Relaxed surfaces of InAl3As4 (I-42m)

Miller indices refer to the conventional cell with roughly a = 5.8 Å, c = 11.6 Å. A slab's termination, or an adsorbate's site, needn't be the most stable one. Unless it was free, the lattice is the bulk crystal's, which may come from another functional.

A (110) slab (9 Al, 12 As and 3 In atoms), relaxed in r2SCAN with the first 8 atoms held:
24
Lattice="7.0726 0 0 -2.3467 6.6719 0 0 0 24.6674" pbc="T T F"
Al 0 0 11.258
As -0.109 2.45 11.258
In 2.363 3.336 11.258
As 2.378 5.961 11.258
As -1.118 5.802 13.195
Al 3.536 0 13.302
Al -1.173 3.336 13.302
As 3.591 2.466 13.409
As -0.123 2.732 6.989
As 2.108 5.882 6.989
In 6.753 0.227 7.6
Al 2.019 3.58 7.665
As 3.61 2.453 9.088
Al -1.139 3.319 9.156
Al 1.217 6.646 9.156
As -1.09 5.782 9.334
As 0.042 2.604 15.327
As 2.283 5.768 15.327
Al 2.403 3.307 15.431
In -2.313 6.648 15.426
Al 3.191 0.217 16.929
Al 5.58 3.59 16.929
As 3.448 2.567 17.538
As -1.218 5.872 17.726

A (102) slab (15 Al, 20 As and 5 In atoms), relaxed in r2SCAN:
40
Lattice="5.7814 0 0 0 16.3381 0 0 0 22.7044" pbc="T T F"
As 1.557 8.189 6.943
As 1.263 4.218 7.05
As 1.348 16.19 7.062
As 1.382 12.213 7.161
In 2.585 2.058 7.661
Al 2.569 6.141 7.73
Al 2.589 10.213 7.75
Al 2.569 14.227 7.786
Al 0.137 4.08 9.239
In 0.157 8.168 9.213
As 4.532 14.28 9.208
Al 0.142 16.317 9.207
As 4.401 6.031 9.322
Al 0.125 12.23 9.271
As 4.551 2.022 9.371
As 4.387 10.289 9.352
As 1.445 0.087 11.32
Al 3.002 2.032 11.31
As 1.607 4.082 11.254
Al 3.01 6.109 11.352
Al 3.002 10.186 11.394
As 1.445 12.132 11.385
In 2.988 14.278 11.352
As 1.607 8.136 11.451
As 4.551 10.196 13.334
As 4.387 1.929 13.353
As 4.401 6.187 13.383
Al 0.125 16.327 13.433
In 0.157 4.05 13.492
Al 0.137 8.138 13.465
Al 0.142 12.24 13.497
As 4.532 14.276 13.496
Al 2.569 14.33 14.918
Al 2.589 2.005 14.954
Al 2.569 6.077 14.974
In 2.585 10.16 15.044
As 1.382 0.005 15.544
As 1.348 12.367 15.642
As 1.263 8 15.654
As 1.557 4.03 15.762

A (103) slab (24 Al, 32 As and 8 In atoms), relaxed in r2SCAN with the first 22 atoms held:
64
Lattice="10.8107 0 0 3.0918 11.1418 0 0 0 27.1524" pbc="T T F"
As 4.545 0.317 11.564
As 6.091 5.888 11.564
In 7.708 3.861 11.975
In 9.254 9.432 11.975
As 10.139 4.765 12.385
As 11.685 10.336 12.385
Al 11.568 2.79 12.775
Al 13.114 8.361 12.775
As 3.08 3.566 13.082
As 4.626 9.137 13.082
Al 4.616 1.719 13.576
Al 6.162 7.29 13.576
As 6.885 2.511 14.071
As 8.431 8.082 14.071
Al 8.476 0.648 14.377
Al 10.022 6.219 14.377
As 10.718 1.604 14.768
As 12.264 7.175 14.768
In 3.07 5.148 15.178
In 4.616 10.719 15.178
As 3.955 0.481 15.588
As 5.501 6.052 15.588
As 5.4 0.235 7.479
As 6.24 5.098 7.859
Al 3.07 0.042 8.006
As 10.704 4.552 8.105
As 12.183 10.349 8.153
In 1.574 2.409 8.471
Al 8.355 3.97 8.531
Al 9.864 9.658 8.484
As 4.337 3.75 9.01
In 2.875 8.533 9.131
As 5.441 9.101 9.124
Al 6.786 6.956 9.482
Al 5.426 1.594 9.555
As 9.158 7.744 9.806
As 7.758 2.16 9.983
Al 10.766 5.846 10.228
Al 9.343 0.368 10.348
As 0.775 1.279 10.837
As 2.211 6.722 10.858
Al 3.911 4.901 11.139
Al 5.379 10.523 11.211
Al 8.537 9.659 15.943
Al 6.84 4.083 16.002
As 9.201 4.821 16.296
As 10.834 10.466 16.326
Al 12.384 8.57 16.835
Al 10.576 2.854 16.894
As 2.065 3.704 17.177
As 3.906 9.254 17.331
Al 3.789 2.034 17.59
Al 5.51 7.319 17.669
As 7.755 8.465 18.034
As 5.866 3.288 18.105
In 9.707 6.68 18.051
In 7.454 0.78 18.629
Al 2.694 5.539 18.579
Al 0.946 0.123 18.709
As 9.958 1.746 19.024
As 11.975 7.408 19.017
Al 8.058 10.66 19.125
As 5.043 5.418 19.291
As 3.061 0.877 19.66

A (211) slab (15 Al, 20 As and 5 In atoms), relaxed in r2SCAN with the first 14 atoms held:
40
Lattice="7.0726 0 0 -0.0163 10.8107 0 0 0 26.5929" pbc="T T F"
As 5.938 3.161 11.184
Al 7.056 9.265 11.585
As 4.709 9.922 11.854
Al 5.883 5.404 12.216
As 3.575 6.168 12.644
In 4.71 1.542 12.847
As 2.238 2.362 13.182
Al 3.52 8.492 13.478
As 1.212 9.338 13.707
Al 2.347 4.631 14.108
As -0.001 5.288 14.377
Al 1.173 0.769 14.739
As 5.938 1.534 15.167
In 7.056 7.719 15.37
As 5.696 4.718 7.355
As 4.379 0.799 7.908
Al 0.564 3.476 7.951
In 6.927 0.892 8.131
As 3.475 7.879 8.41
Al 5.481 6.642 8.786
Al 4.678 3.035 8.926
As 2.405 3.819 9.466
Al 3.625 10.025 9.609
As 1.265 10.744 10.135
In 2.423 6.327 10.233
As 6.98 6.993 10.691
Al 1.184 2.274 10.974
As 4.611 8.615 15.603
Al 5.922 3.846 16.055
As 3.631 4.774 16.286
Al 4.747 10.761 16.72
As 2.345 0.718 16.978
Al 3.767 7.084 17.252
In 1.943 3.269 17.566
As 1.434 7.667 17.67
Al 0.767 9.936 18.001
As 6.679 3.899 18.444
Al 6.748 6.321 18.549
As 5.654 10.127 18.97
As 4.962 7.73 19.342
